Relaxed crystal structures

C4H2O3Cl2 (P-1), relaxed in r2SCAN+rVV10:
{"group": "P-1", "cell": {"a": 6.135, "b": 7.886, "c": 12.243, "alpha": 99.79, "beta": 103.57, "gamma": 89.95}, "sites": [["C", "2i", 0.0085, 0.449, 0.1411], ["C", "2i", 0, 0.4826, 0.7377], ["C", "2i", 0.1733, 0.3804, 0.736], ["C", "2i", 0.2102, 0.9506, 0.145], ["C", "2i", 0.2898, 0.3735, 0.8546], ["C", "2i", 0.3262, 0.0196, 0.2637], ["C", "2i", 0.5006, 0.1199, 0.2624], ["C", "2i", 0.4906, 0.8751, 0.8586], ["H", "2i", -0.0054, 0.7674, 0.96], ["H", "2i", 0.1565, 0.4983, 0.1193], ["H", "2i", 0.3427, 0.9361, 0.8805], ["H", "2i", 0.5068, 0.2883, 0.0406], ["O", "2i", 0.0179, 0.7261, 0.8832], ["O", "2i", 0.0459, 0.8537, 0.1107], ["O", "2i", 0.1845, 0.472, 0.9249], ["O", "2i", 0.3163, 0.0117, 0.075], ["O", "2i", 0.4539, 0.2942, 0.8887], ["O", "2i", 0.4833, 0.2874, 0.1173], ["Cl", "2i", 0.1907, 0.4651, 0.3733], ["Cl", "2i", 0.2389, 0.9708, 0.376], ["Cl", "2i", 0.2585, 0.2719, 0.623], ["Cl", "2i", 0.3077, 0.7713, 0.6261]]}

(C4H6O4)(CH4ON2) (C2/c), relaxed in r2SCAN+rVV10:
{"group": "C2/c", "cell": {"a": 18.584, "b": 6.438, "c": 6.179, "beta": 89.49}, "sites": [["C", "4e", 0, 0.2473, 0.25], ["C", "8f", 0.1601, 0.1256, 0.9161], ["C", "8f", 0.2169, 0.2887, 0.9418], ["H", "8f", 0.0583, 0.5062, 0.3368], ["H", "8f", 0.0615, 0.0887, 0.8238], ["H", "8f", 0.0954, 0.2641, 0.4], ["H", "8f", 0.1933, 0.4234, 0.0232], ["H", "8f", 0.2314, 0.3399, 0.778], ["O", "4e", 0, 0.0499, 0.25], ["O", "8f", 0.0976, 0.2041, 0.8561], ["O", "8f", 0.17, 0.0605, 0.4418], ["N", "8f", 0.0529, 0.3502, 0.3487]]}

(C4H6O4)(CH4ON2) (P-1), relaxed in r2SCAN+rVV10:
{"group": "P-1", "cell": {"a": 7.466, "b": 17.493, "c": 3.728, "alpha": 62.52, "beta": 70.75, "gamma": 92.12}, "sites": [["C", "2i", 0.2593, 0.056, -0.021], ["O", "2i", 0.2514, -0.0132, -0.0402], ["N", "2i", 0.108, 0.0972, -0.0095], ["N", "2i", 0.4245, 0.0977, -0.0477], ["H", "2i", -0.0209, 0.0634, 0.0417], ["H", "2i", 0.527, 0.0619, 0.0104], ["H", "2i", 0.0987, 0.1403, 0.1013], ["H", "2i", 0.4116, 0.1409, 0.0635], ["C", "2i", -0.1427, 0.3846, -0.0539], ["C", "2i", -0.2808, 0.3047, 0.0513], ["C", "2i", 0.0481, 0.3659, -0.0301], ["C", "2i", -0.4705, 0.3252, 0.0253], ["O", "2i", 0.0971, 0.2979, -0.0055], ["O", "2i", -0.5199, 0.3926, 0.0112], ["O", "2i", 0.1566, 0.4287, -0.0434], ["O", "2i", -0.578, 0.2647, 0.0236], ["H", "2i", 0.2861, 0.4135, -0.0305], ["H", "2i", -0.708, 0.2803, 0.0186], ["H", "2i", -0.2068, 0.4122, 0.1555], ["H", "2i", -0.2174, 0.2779, -0.1623], ["H", "2i", -0.1108, 0.4388, -0.3869], ["H", "2i", -0.3158, 0.2492, 0.3825]]}

(C6H16O2N2)(HI2O6)(IO3) (P21), relaxed in r2SCAN+rVV10:
{"group": "P2_1", "cell": {"a": 8.306, "b": 6.167, "c": 14.569, "beta": 93.44}, "sites": [["C", "2a", 0.0344, 0, 0.3144], ["C", "2a", 0.0634, 0.1173, 0.6474], ["C", "2a", 0.0752, 0.78, 0.3567], ["C", "2a", 0.1841, 0.1671, 0.5754], ["C", "2a", 0.3268, 0.0115, 0.5789], ["C", "2a", 0.4418, 0.0468, 0.5029], ["H", "2a", 0.037, 0.1509, 0.1869], ["H", "2a", 0.0143, 0.9543, 0.6355], ["H", "2a", 0.0701, 0.4216, 0.8163], ["H", "2a", 0.0414, 0.1656, 0.0261], ["H", "2a", 0.0844, 0.5586, 0.6688], ["H", "2a", 0.1162, 0.8065, 0.4286], ["H", "2a", 0.1252, 0.119, 0.3367], ["H", "2a", 0.1223, 0.1155, 0.7166], ["H", "2a", 0.1346, 0.9144, 0.191], ["H", "2a", 0.1241, 0.1559, 0.5067], ["H", "2a", 0.1792, 0.7138, 0.3237], ["H", "2a", 0.2305, 0.3325, 0.5827], ["H", "2a", 0.2855, 0.8431, 0.5714], ["H", "2a", 0.3666, -0.0559, 0.7199], ["H", "2a", 0.4431, 0.0443, 0.3699], ["H", "2a", 0.4373, 0.1898, 0.6868], ["H", "2a", 0.4661, 0.4605, 0.335], ["O", "2a", 0.0699, 0.478, 0.1525], ["O", "2a", 0.1603, 0.1304, 0.0348], ["O", "2a", 0.1481, 0.7061, 0.9788], ["O", "2a", 0.2819, 0.3195, 0.8408], ["O", "2a", 0.292, 0.7545, 0.8044], ["O", "2a", 0.3334, 0.7439, 0.1814], ["O", "2a", 0.3568, 0.3028, 0.2129], ["O", "2a", 0.3658, 0.0619, 0.4218], ["O", "2a", 0.4124, 0.5526, 0.4818], ["O", "2a", 0.4301, 0.9403, 0.9747], ["O", "2a", 0.4422, 0.4737, 0.6996], ["N", "2a", 0.0338, 0.9949, 0.2117], ["N", "2a", 0.4214, 0.0273, 0.6682], ["I", "2a", 0.2242, 0.9564, 0.9311], ["I", "2a", 0.2788, 0.4898, 0.1232], ["I", "2a", 0.4351, 0.5227, 0.8224]]}

C6H3O4N2Cl (P21/c), relaxed in r2SCAN+rVV10:
{"group": "P2_1/c", "cell": {"a": 7.368, "b": 7.771, "c": 14.556, "beta": 115.02}, "sites": [["C", "4e", 0.2429, 0.2235, 0.1966], ["C", "4e", 0.2443, 0.1302, 0.7513], ["C", "4e", 0.247, 0.2406, 0.1028], ["C", "4e", 0.2496, 0.5312, 0.2114], ["C", "4e", 0.255, 0.0968, 0.5646], ["C", "4e", 0.2566, 0.5506, 0.118], ["H", "4e", 0.2331, 0.0963, 0.2247], ["H", "4e", 0.2389, 0.1407, 0.8241], ["H", "4e", 0.2664, 0.676, 0.0879], ["O", "4e", 0.1171, 0.0931, 0.952], ["O", "4e", 0.1848, 0.5374, 0.9129], ["O", "4e", 0.3204, 0.5412, 0.5876], ["O", "4e", 0.4028, 0.1698, 0.4592], ["N", "4e", 0.2285, 0.0862, 0.0428], ["N", "4e", 0.2811, 0.0758, 0.4712], ["Cl", "4e", 0.2435, 0.7109, 0.279]]}

C6H3O4N2Cl (C2/c), relaxed in r2SCAN+rVV10:
{"group": "C2/c", "cell": {"a": 12.999, "b": 8.186, "c": 6.85, "beta": 97.3}, "sites": [["C", "4e", 0, 0.0586, 0.25], ["C", "4e", 0, 0.7172, 0.25], ["C", "8f", 0.0895, 0.0301, 0.805], ["C", "8f", 0.0919, 0.1995, 0.8108], ["H", "4e", 0, 0.1903, 0.25], ["H", "8f", 0.1633, 0.2639, 0.8582], ["O", "8f", 0.1871, 0.2044, 0.3069], ["O", "8f", 0.2401, 0.4891, 0.0515], ["N", "8f", 0.1865, 0.0613, 0.3584], ["Cl", "4e", 0, 0.5078, 0.25]]}

NaC3H10P2O7N·H2O (P-1), relaxed in r2SCAN+rVV10:
{"group": "P-1", "cell": {"a": 5.827, "b": 9.062, "c": 9.229, "alpha": 85.86, "beta": 77.03, "gamma": 87.71}, "sites": [["Na", "2i", 0.2012, 0.3996, 0.3808], ["C", "2i", 0.1155, 0.0143, 0.8091], ["C", "2i", 0.1696, 0.9446, 0.6597], ["C", "2i", 0.3363, 0.8088, 0.6459], ["P", "2i", 0.2363, 0.6614, 0.7929], ["P", "2i", 0.3518, 0.744, 0.457], ["O", "2i", 0.0177, 0.3701, 0.1955], ["O", "2i", 0.1587, 0.6387, 0.4594], ["O", "2i", 0.261, 0.7279, 0.942], ["O", "2i", 0.3567, 0.8772, 0.3472], ["O", "2i", 0.3603, 0.2997, 0.9727], ["O", "2i", 0.3962, 0.3389, 0.5783], ["O", "2i", 0.4133, 0.5331, 0.7595], ["O", "2i", 0.4305, 0.1597, 0.3411], ["N", "2i", 0.0133, 0.1656, 0.7876], ["H", "2i", -0.0154, 0.9519, 0.8908], ["H", "2i", 0.0045, 0.9144, 0.6333], ["H", "2i", 0.0432, 0.785, 0.113], ["H", "2i", 0.1352, 0.2316, 0.7167], ["H", "2i", 0.1321, 0.8414, 0.2604], ["H", "2i", 0.2483, 0.0284, 0.5735], ["H", "2i", 0.2291, 0.3285, 0.0559], ["H", "2i", 0.2725, 0.0255, 0.8525], ["H", "2i", 0.3809, 0.3856, 0.9002], ["H", "2i", 0.4251, 0.7161, 0.9705], ["H", "2i", 0.3958, 0.4235, 0.6462], ["H", "2i", 0.4124, 0.0509, 0.3424]]}

(CH6N3)(N3O4) (P-1), relaxed in r2SCAN+rVV10:
{"group": "P-1", "cell": {"a": 8.103, "b": 8.659, "c": 9.776, "alpha": 85.87, "beta": 69.4, "gamma": 70.73}, "sites": [["C", "2i", 0.0258, 0.3357, 0.4246], ["C", "2i", 0.1482, 0.0307, 0.1102], ["H", "2i", 0.0273, 0.9547, 0.6785], ["H", "2i", 0.0685, 0.1898, 0.9637], ["H", "2i", 0.075, 0.2663, 0.6144], ["H", "2i", 0.0948, 0.7806, 0.8607], ["H", "2i", 0.0696, 0.5563, 0.7364], ["H", "2i", 0.1575, 0.6528, 0.3672], ["H", "2i", 0.1976, 0.9155, 0.286], ["H", "2i", 0.244, 0.3128, 0.2327], ["H", "2i", 0.2414, 0.5643, 0.5723], ["H", "2i", 0.3031, 0.2513, 0.3888], ["H", "2i", 0.3655, 0.9973, 0.9171], ["H", "2i", 0.4012, 0.8512, 0.0446], ["O", "2i", 0.1048, 0.5426, 0.0855], ["O", "2i", 0.2216, 0.2122, 0.7463], ["O", "2i", 0.2503, 0.8799, 0.4965], ["O", "2i", 0.3461, 0.3228, 0.0269], ["O", "2i", 0.3485, 0.845, 0.6796], ["O", "2i", 0.3869, 0.6105, 0.1782], ["O", "2i", 0.4898, 0.5234, 0.3562], ["O", "2i", 0.4952, 0.9027, 0.2574], ["N", "2i", 0.0225, 0.695, 0.4342], ["N", "2i", 0.0317, 0.1556, 0.0682], ["N", "2i", 0.0971, 0.9819, 0.2468], ["N", "2i", 0.1051, 0.6016, 0.6358], ["N", "2i", 0.2047, 0.3003, 0.3424], ["N", "2i", 0.2553, 0.4585, 0.9977], ["N", "2i", 0.302, 0.5215, 0.8633], ["N", "2i", 0.3155, 0.9511, 0.0153], ["N", "2i", 0.3763, 0.8499, 0.5469], ["N", "2i", 0.3932, 0.1636, 0.6804], ["N", "2i", 0.4377, 0.1872, 0.5347], ["N", "2i", 0.4842, 0.4549, 0.7754]]}

HIO3 (P212121), relaxed in r2SCAN+rVV10:
{"group": "P2_12_12_1", "cell": {"a": 5.449, "b": 5.782, "c": 7.588}, "sites": [["I", "4a", 0.2102, -0.0916, 0.162], ["O", "4a", 0.34, 0.1968, 0.0797], ["O", "4a", -0.0724, 0.0252, 0.2566], ["O", "4a", 0.1, -0.1658, -0.0538], ["H", "4a", 0.2411, 0.3245, 0.1322]]}

H3PO4 (R3), relaxed in r2SCAN+rVV10:
{"group": "R3", "cell": {"a": 5.468, "c": 9.641}, "sites": [["P", "3a", 0, 0, 0], ["O", "3a", 0, 0, 0.1582], ["O", "9b", 0.295, 0.2239, -0.0534], ["H", "9b", 0.3101, 0.3911, -0.104]]}

HIO3 (P212121), relaxed in r2SCAN:
{"group": "P2_12_12_1", "cell": {"a": 5.595, "b": 5.833, "c": 7.741}, "sites": [["I", "4a", 0.2043, -0.0916, 0.1594], ["O", "4a", 0.3316, 0.1956, 0.0833], ["O", "4a", -0.0672, 0.0227, 0.2571], ["O", "4a", 0.0964, -0.1644, -0.0513], ["H", "4a", 0.2356, 0.321, 0.1361]]}
